Relaxed structures: amorphous In53Ge28Ga19 oxide

A learned potential made each cell by melting and quenching, and DFT then relaxed it at 0 K.

A cell of the glass, with its volume free (Ga7Ge11In21O64), relaxed in r2SCAN+rVV10:
103
Lattice="10.9586 0 0 0 10.9586 0 0 0 10.9586" pbc="T T T"
O 9.357 9.713 0.031
In 2.841 6.052 0.099
O 1.284 10.326 0.175
Ge 10.616 0.003 0.41
O 7.819 4.205 0.488
O 4.027 10.032 0.485
O 1.206 7.395 0.658
In 0.661 3.096 0.812
O 9.084 6.987 0.77
In 5.973 2.537 0.997
O 4.891 4.251 1.248
O 10.07 1.392 1.307
O 1.975 4.67 1.362
Ge 8.863 5.303 1.387
O 4.164 6.85 1.418
In 7.95 8.774 1.436
O 4.049 1.489 1.692
O 10.263 4.382 1.961
In 4.263 8.769 2.047
In 5.79 5.877 2.296
O 10.798 9.322 2.275
Ge 0.924 7.935 2.351
O 6.295 8.016 2.457
O 1.585 2.426 2.633
In 3.308 3.831 2.725
O 7.844 5.671 2.756
O 6.792 2.059 2.878
O 2.459 8.372 3.085
O 8.223 10.136 3.053
In 8.687 1.28 3.165
Ge 4.104 0.761 3.296
O 10.87 6.802 3.255
O 4.995 10.241 3.415
Ga 0.213 4.992 3.537
O 2.456 0.112 3.776
O 4.775 4.875 3.818
O 10.59 0.769 3.977
Ge 1.221 1.418 3.976
O 1.885 4.659 4.162
O 4.434 2.178 4.262
In 10.077 9.584 4.263
In 6.503 8.807 4.384
O 9.772 4.619 4.714
In 8.611 6.317 4.705
O 6.516 6.582 4.791
Ga 6.278 2.28 4.891
O 8.147 1.978 5.14
O 4.531 8.206 5.128
O 8.541 8.332 5.104
In 2.677 9.234 5.076
O 0.714 8.619 5.304
Ge 5.448 5.326 5.391
O 1.706 2.138 5.502
O 6.472 3.956 5.796
O 6.695 10.139 5.957
In 2.247 4.268 6.138
O 9.835 10.415 6.146
O 3.883 5.664 6.217
O 3.713 10.822 6.234
In 8.68 3.649 6.347
O 5.653 1.538 6.619
O 8.584 5.775 6.825
Ge 4.363 7.528 6.778
Ga 8.315 9.709 6.813
Ga 2.614 1.209 6.889
O 0.867 5.593 6.955
Ge 5.36 10.708 7.009
In 0.733 7.638 7.121
O 2.731 8.076 7.067
O 10.486 3.046 7.27
O 5.828 6.531 7.3
O 1.187 0.212 7.49
In 10.19 1.026 7.45
O 2.953 2.855 7.651
O 5.095 8.954 7.676
O 8.313 0.299 8
O 8.341 8.453 8.187
Ge 8.377 6.707 8.274
O 7.85 3.294 8.375
In 6.03 2.304 8.534
In 0.196 4.561 8.611
O 5.738 0.097 8.748
O 0.638 8.824 8.887
O 4.989 4.262 8.981
Ge 5.557 5.899 8.953
O 10.05 6.461 8.969
Ge 1.301 10.491 9.194
O 3.056 10.779 9.202
Ga 3.249 3.297 9.485
O 2.135 4.826 9.499
O 7.227 6.136 9.498
O 10.729 0.545 9.591
O 4.338 7.002 9.626
In 4.761 9.213 9.709
In 7.669 10.645 9.784
Ga 8.523 3.134 10.089
O 4.631 2.085 10.165
O 10.291 3.59 10.202
In 10.513 7.905 10.438
O 2.094 2.144 10.543
O 7.427 1.671 10.602
O 6.655 9.205 10.788
Ga 3.362 0.773 10.926

A cell of the glass, with its volume free (Ga8Ge11In20O64), relaxed in r2SCAN+rVV10:
103
Lattice="10.8956 0 0 0 10.8956 0 0 0 10.8956" pbc="T T T"
O 0.335 4.644 0.076
Ga 9.493 5.266 0.144
O 7.884 10.408 0.072
O 8.049 4.17 0.326
O 1.803 7.158 0.287
O 0.967 1.592 0.417
O 9.098 1.962 0.497
Ga 5.349 8.223 0.479
O 2.174 10.081 0.528
O 7.119 7.53 0.555
Ga 3.206 5.937 0.804
O 4.817 4.893 1.32
In 1.456 3.398 1.45
O 5.701 9.881 1.432
O 9.596 6.489 1.526
Ga 2.234 8.534 1.482
Ga 10.1 8.481 1.607
O 3.944 7.693 1.75
Ge 7.422 10.109 1.765
O 10.51 10.307 1.75
O 5.776 2.429 1.908
In 8.002 2.747 2.111
In 1.437 0.363 2.238
O 2.234 5.25 2.371
O 2.849 1.983 2.467
O 8.454 8.844 2.526
O 10.665 3.72 2.619
In 7.713 6.837 2.579
O 0.672 7.886 2.675
O 7.87 0.58 2.759
Ge 5.406 4.742 2.965
O 7.146 4.813 2.956
In 0.125 5.794 3.043
Ge 4.52 1.91 3.077
O 2.606 9.567 3.178
In 4.148 8.17 3.811
O 6.221 8.233 3.799
O 0.191 0.913 3.914
O 4.715 6.056 3.917
O 8.718 2.631 4.038
O 4.548 3.505 3.966
O 4.787 0.606 4.149
O 9.208 6.433 4.118
In 9.212 0.101 4.381
In 2.925 5.088 4.435
In 0.198 2.936 4.56
In 1.159 8.92 4.569
O 0.917 4.942 4.815
O 10.027 8.98 5.032
O 2.569 7.361 5.09
Ge 6.686 8.821 5.386
O 7.388 10.405 5.355
Ge 8.146 3.364 5.502
Ge 9.335 7.427 5.562
In 5.592 0.675 6.049
O 1.737 10.28 5.969
O 7.06 2.174 6.175
O 1.423 2.283 6.189
O 9.769 3.393 6.243
O 7.436 4.795 6.226
O 7.693 7.658 6.158
O 5.144 9.293 6.198
O 3.276 4.704 6.489
O 9.476 0.466 6.565
O 10.294 6.651 6.778
Ga 2.896 2.964 7.036
O 4.547 2.173 7.104
In 2.399 6.538 7.055
In 10.772 1.846 7.574
In 6.168 3.485 7.578
Ge 1.723 9.95 7.63
In 9.368 5.054 7.696
O 4.319 7.194 7.786
Ge 8.338 10.784 7.822
O 6.576 0.14 7.974
O 1.428 8.254 7.986
Ga 4.687 9.027 8.033
O 3.339 10.3 8.302
O 8.663 9.184 8.419
O 8.051 3.704 8.552
O 0.773 0.132 8.703
O 10.653 3.583 8.746
O 1.471 5.691 8.688
O 6.937 6.831 8.749
O 2.215 2.707 8.784
O 9.064 1.141 9.012
O 5.091 4.552 8.98
Ge 5.325 6.302 9.003
Ge 1.321 4.128 9.51
O 9.449 6.352 9.502
In 0.467 7.375 9.622
O 5.437 9.167 9.699
Ga 8.158 7.911 9.755
In 2.426 0.755 10.009
O 6.551 2.243 9.983
Ge 8.266 2.715 10.001
In 5.98 0.224 10.163
O 4.47 6.773 10.445
O 4.256 1.322 10.606
O 9.987 8.669 10.618
In 10.014 0.144 10.755
In 4.853 3.294 10.819
O 2.789 4.215 10.768

A cell of the glass, with its volume free (Ga7Ge11In21O64), relaxed in r2SCAN+rVV10:
103
Lattice="11.0966 0 0 0 11.0966 0 0 0 11.0966" pbc="T T T"
Ga 5.879 9.865 0.224
O 7.508 11.016 0.302
In 0.029 8.482 0.543
O 2.112 7.89 0.61
O 2.323 1.123 0.667
O 4.666 3.96 0.705
O 9.584 4.214 0.692
Ga 0.465 1.148 0.821
O 7.011 5.578 0.762
O 7.178 2.787 0.999
O 1.826 4.74 1.049
Ge 5.148 5.643 0.951
O 6.578 8.438 1.228
O 5.267 0.293 1.268
O 0.072 10.516 1.424
Ge 0.204 4.007 1.456
Ge 8.002 4.245 1.508
O 9.594 7.55 1.669
In 3.399 10.857 1.825
In 6.884 1.015 2.162
O 0.31 2.373 2.311
O 4.742 6.453 2.425
In 2.817 7.545 2.58
O 0.681 8.307 2.894
O 4.077 9.161 2.887
O 11.043 4.828 3.032
O 7.978 4.335 3.237
In 6.009 8.256 3.191
Ga 0.443 10.14 3.153
O 8.667 1.145 3.288
Ge 10 7.826 3.394
O 2.021 10.873 3.488
O 7.023 10.138 3.578
O 8.321 7.411 3.96
O 9.918 9.686 4.009
O 6.079 1.852 4.129
O 3.266 2.112 4.062
In 0.598 3.131 4.31
Ge 8.477 10.76 4.256
O 2.828 6.544 4.351
O 5.12 4.394 4.548
In 9.397 5.284 4.524
In 7.951 2.675 4.698
O 10.692 6.888 4.785
Ge 4.722 2.756 4.858
Ga 2.571 0.669 4.971
O 5.751 7.305 5.021
Ga 4.45 5.993 5.082
O 9.815 3.361 5.163
O 0.89 1.335 5.51
O 1.399 4.322 5.826
In 1.383 6.423 5.826
O 8.712 0.326 5.881
In 7.683 7.536 5.98
O 3.628 10.795 6.126
O 8.204 5.632 6.242
O 1.973 8.468 6.416
O 4.177 2.528 6.571
O 7.156 2.987 6.575
O 7.373 9.376 6.712
O 3.668 5.733 6.821
Ge 3.419 9.246 6.997
Ga 9.201 10.036 7.145
Ge 0.376 1.231 7.247
O 9.74 8.322 7.151
O 11.093 10.611 7.343
In 2.682 3.848 7.363
O 4.88 8.371 7.465
In 7.618 1.378 7.697
O 10.019 1.953 7.836
O 0.449 6.533 7.818
In 7.761 4.56 7.918
O 1.85 1.856 8.034
In 0.536 8.669 8.003
O 5.852 0.267 8.074
In 3.897 0.981 8.08
Ga 6.249 9.567 8.142
O 9.864 4.501 8.542
O 3.091 10.112 8.545
In 4.538 6.374 8.628
O 8.469 10.841 8.698
O 5.976 4.898 8.914
Ge 10.193 6.169 8.938
O 2.749 7.565 9.062
O 8.494 6.608 9.235
O 7.779 2.774 9.319
O 2.744 4.529 9.32
O 4.29 2.145 9.727
In 9.89 2.843 9.774
O 6.462 8.868 9.8
O 0.996 9.429 9.928
Ge 2.732 9.026 10.088
In 5.964 3.186 10.282
O 11.064 6.554 10.435
Ge 8.907 10.734 10.419
In 2.039 6.085 10.509
O 9.413 9.071 10.51
O 10.051 0.937 10.709
O 4.385 6.515 10.747
O 0.543 2.94 10.934
In 2.803 3.036 10.937
In 7.931 7.579 11.017
O 3.946 9.752 11.076

A cell of the glass, with its volume free (Ga8Ge10In20O62), relaxed in r2SCAN+rVV10:
100
Lattice="10.9378 0 0 0 10.9378 0 0 0 10.9378" pbc="T T T"
O 1.77 4.973 0.13
In 0.03 0.992 0.196
O 4.192 4.21 0.181
Ge 7.261 10.739 0.234
O 6.731 4.72 0.467
O 7.037 1.513 0.717
O 2.495 0.977 0.79
O 9.499 5.163 0.763
Ga 9.633 6.963 0.75
O 3.609 9.646 0.778
In 2.555 3.118 0.918
O 4.5 6.857 0.9
In 8.175 3.449 1.141
Ge 4.986 8.535 1.079
O 0.1 8.052 1.284
O 0.508 2.866 1.394
O 8.415 7.704 1.989
O 7.607 10.301 1.976
O 10.6 0.366 2.089
In 5.287 4.951 2.083
In 2.944 10.787 2.566
O 5.55 8.62 2.715
In 6.85 1.143 2.78
O 5.976 3.051 2.832
O 3.335 3.758 2.789
O 1.613 9.278 2.824
In 10.323 9.411 2.8
O 4.777 0.564 3.005
O 8.697 2.59 3.017
O 7.3 5.156 3.05
In 10.817 2.223 3.273
Ge 8.236 6.564 3.36
Ga 7.276 9.221 3.522
O 2.06 1.387 3.824
O 4.418 6.036 3.761
O 9.875 6.265 3.762
In 4.291 2.291 4.014
In 2.583 5.052 4.244
O 8.861 10.003 4.219
Ge 1.775 8.416 4.334
In 7.345 3.563 4.491
O 0.726 3.976 4.452
O 1.526 6.737 4.53
O 7.286 7.539 4.472
In 5.085 7.722 4.74
O 3.34 9.081 4.818
O 6.718 1.441 4.902
O 0.206 8.963 4.989
O 6.134 9.7 4.996
Ga 10.379 5.119 5.105
O 10.818 1.344 5.205
O 5.339 3.654 5.253
Ge 1.668 1.316 5.604
O 8.84 4.177 5.749
O 3.484 1.683 5.908
Ge 6.463 0.117 6.015
In 9.742 10.746 6.092
O 3.218 5.137 6.401
Ga 10.896 7.886 6.546
O 10.306 6.177 6.648
Ge 4.856 4.495 6.658
O 1.629 10.854 6.666
O 6.205 5.586 6.842
O 4.54 7.781 6.888
In 3.216 9.595 6.897
O 7.843 0.241 7.075
O 1.591 2.601 7.081
O 1.687 8.096 7.16
O 5.066 10.919 7.167
O 9.763 9.088 7.33
Ga 3.369 2.019 7.747
In 8.611 5.034 7.669
In 2.905 6.651 7.845
O 10.041 1.26 7.893
O 4.575 3.399 8.045
Ga 5.978 7.038 8.042
Ge 0.225 2.544 8.198
O 6.573 8.851 8.262
O 10.427 4.13 8.489
O 7.416 3.465 8.571
O 7.738 6.641 8.681
Ge 5.518 10.15 8.779
In 8.208 1.554 8.899
In 8.601 8.605 8.941
O 4.62 6.037 9.079
O 3.854 9.581 9.091
O 3.512 1.147 9.318
O 6.385 0.504 9.552
In 5.772 4.138 9.705
O 1.035 2.317 9.75
O 2.27 7.288 9.821
O 10.124 7.557 9.926
O 1.219 10.134 10.213
O 8.724 10.406 10.19
Ge 2.92 10.749 10.337
Ga 0.854 8.29 10.495
O 9.362 2.379 10.584
In 10.879 4.133 10.614
Ga 3.319 5.948 10.685
O 6.14 9.273 10.861

A cell of the glass, with its volume free (Ga7Ge11In21O64), relaxed in r2SCAN+rVV10:
103
Lattice="10.9887 0 0 0 10.9887 0 0 0 10.9887" pbc="T T T"
O 5.675 5.704 0.074
Ge 8.729 7.562 0.118
O 2.192 8.06 0.143
O 7.353 3.221 0.166
Ga 1.978 9.881 0.29
Ge 9.595 10.673 0.286
O 10.151 1.498 0.62
O 10.204 6.847 0.721
Ga 5.885 7.411 0.881
O 0.192 9.939 0.9
O 3.593 10.576 0.9
Ge 6.212 4.266 0.952
In 2.629 3.697 1.145
O 1.689 5.506 1.273
O 4.645 3.658 1.537
O 7.627 7.681 1.516
O 10.233 3.787 1.641
O 8.598 10.697 1.719
O 5.709 9.798 1.93
In 2.563 7.258 2.096
Ge 10.61 2.072 2.245
O 1.43 2.246 2.171
O 4.757 7.071 2.271
In 10.678 5.654 2.415
O 6.904 4.734 2.49
Ge 4.086 10.182 2.666
O 2.472 9.321 2.816
In 0.238 9.359 3.016
In 7.513 9.407 2.958
O 0.672 7.352 3.085
O 10.971 0.542 3.305
O 3.919 0.762 3.448
O 9.232 2.182 3.451
Ga 2.445 1.811 3.647
O 6.531 2.381 3.61
In 5.075 3.781 3.629
O 3.001 3.639 3.675
Ga 7.971 3.615 3.704
O 9.005 5.215 3.896
Ge 5.152 7.249 4.032
O 9.403 9.519 3.996
Ge 9.285 0.383 4.183
O 3.248 6.845 4.211
O 4.593 9.054 4.224
O 0.467 4.87 4.343
O 6.858 7.831 4.315
O 7.557 0.032 4.509
O 5.391 5.59 4.763
In 2.35 5.147 4.981
O 0.895 9.563 5.146
In 2.741 8.663 5.221
Ge 10.063 5.445 5.289
O 2.046 1.493 5.44
In 6.512 1.497 5.532
O 7.754 3.471 5.693
O 9.989 0.939 5.766
O 4.887 3.023 5.782
O 9.837 7.097 5.789
Ga 0.724 0.265 5.96
In 7.823 8.041 6.152
O 4.823 0.412 6.358
Ga 3.632 1.852 6.432
In 6.136 4.7 6.573
O 1.823 7.049 6.552
O 10.192 4.519 6.771
O 2.631 4.55 6.919
In 9.263 2.555 7.057
In 0.045 8.412 7.051
O 3.496 8.98 7.08
O 9.117 9.295 7.113
O 7.483 6.283 7.315
O 7.504 1.316 7.456
O 4.692 6.469 7.468
O 6.415 9.297 7.485
Ge 4.799 10.006 7.489
Ge 2.98 6.207 7.644
O 0.858 10.359 7.566
O 0.198 2.175 8
O 2.95 2.018 8.081
In 9.333 5.607 8.425
O 5.868 4.197 8.548
In 8.069 10.407 8.457
In 1.506 3.722 8.608
O 10.711 7.213 8.718
O 8.607 3.5 8.834
Ga 0.476 0.583 8.872
O 4.343 10.727 9.041
In 6.083 6.394 9.078
O 2.465 5.715 9.237
In 6.651 2.377 9.28
O 9.813 0.233 9.541
Ge 3.365 1.37 9.684
O 10.913 4.649 9.763
O 1.907 0.277 10.009
O 7.189 0.392 10.049
O 8.085 6.383 9.979
O 2.347 2.813 10.336
O 5.708 8.3 10.293
O 4.884 1.76 10.449
In 0.884 6.566 10.354
O 8.879 9.146 10.413
In 9.496 3.332 10.7
In 5.523 10.465 10.83

A cell of the glass, with its volume free (Ga7Ge11In19O61), relaxed in r2SCAN+rVV10:
98
Lattice="10.7854 0 0 0 10.7854 0 0 0 10.7854" pbc="T T T"
Ge 3.59 6.409 0.277
O 5.039 7.407 0.318
O 1.489 10.519 0.277
O 0.117 2.134 0.497
O 9.083 4.007 0.466
O 9.96 7.598 0.582
O 2.163 7.443 0.674
O 1.211 4.528 0.838
O 7.194 9.125 0.755
In 7.247 3.06 0.944
O 3.36 2.473 0.98
In 3.303 0.326 1.314
Ge 0.449 0.652 1.337
O 5.46 0.731 1.352
O 3.756 5.289 1.641
Ga 10.491 3.775 1.651
Ge 2.649 3.906 1.693
O 9.703 10.731 1.764
In 9.034 8.747 1.983
In 5.603 8.381 2.151
O 3.668 9.336 2.246
O 6.812 4.495 2.399
O 7.586 7.269 2.58
O 1.609 0.813 2.676
O 9.727 5.372 2.856
O 7.291 1.862 3.01
Ge 5.793 0.86 3.098
O 10.303 2.622 3.095
Ge 7.98 5.655 3.084
O 2.084 3.605 3.316
In 2.579 7.991 3.448
O 0.436 8.489 3.436
In 9.083 0.97 3.585
O 4.579 1.969 3.695
O 4.711 7.34 3.701
O 6.049 10.022 3.656
O 8.768 9.65 3.957
Ga 1.113 2.03 4.057
O 1.822 6.144 4.137
In 5.926 3.722 4.191
Ga 10.784 6.011 4.325
O 7.488 5.169 4.741
Ge 10.139 8.881 4.771
O 10.693 0.732 4.911
Ga 2.198 4.496 5.148
O 9.574 7.191 5.13
In 5.133 8.736 5.165
O 4.283 4.474 5.299
O 3.011 9.05 5.322
O 0.218 4.51 5.409
O 2.069 2.566 5.57
O 6.078 2.292 5.715
O 7.044 8.297 5.953
In 4.015 2.166 6.086
O 9.136 2.37 6.417
In 7.712 6.431 6.373
O 10.318 9.466 6.415
Ga 9.994 0.598 6.653
O 4.183 7.051 6.669
O 1.255 7.305 6.725
O 5.555 10.153 6.711
Ga 9.971 3.973 6.815
Ge 2.754 8.114 6.826
O 2.553 4.902 7.047
Ge 4.34 5.241 6.995
O 8.158 0.07 7.244
In 7.209 1.972 7.334
O 3.358 0.751 7.424
O 9.299 5.69 7.425
Ge 7.182 9.39 7.367
O 6.098 5.654 7.499
In 10.356 7.783 7.758
O 4.772 3.633 7.91
O 3.202 9.128 8.224
Ge 4.547 10.449 8.23
O 8.254 8.152 8.273
O 10.674 0.802 8.352
O 7.912 3.431 8.65
O 10.585 3.755 8.591
O 5.809 1.12 8.727
O 6.087 9.341 8.937
In 1.793 0.251 8.99
Ga 6.347 4.449 8.967
In 1.748 4.462 8.987
O 2.218 2.454 9.198
O 0.589 8.911 9.235
O 0.389 6.266 9.423
O 3.443 5.579 9.549
In 9.656 2.137 9.609
In 9.315 5.261 9.581
In 4.185 2.408 9.704
O 3.909 0.148 9.952
O 7.36 5.765 9.966
In 6.866 7.686 10.005
In 6.559 0.079 10.476
O 5.699 3.589 10.493
Ge 0.694 7.7 10.506
O 8.064 1.408 10.731
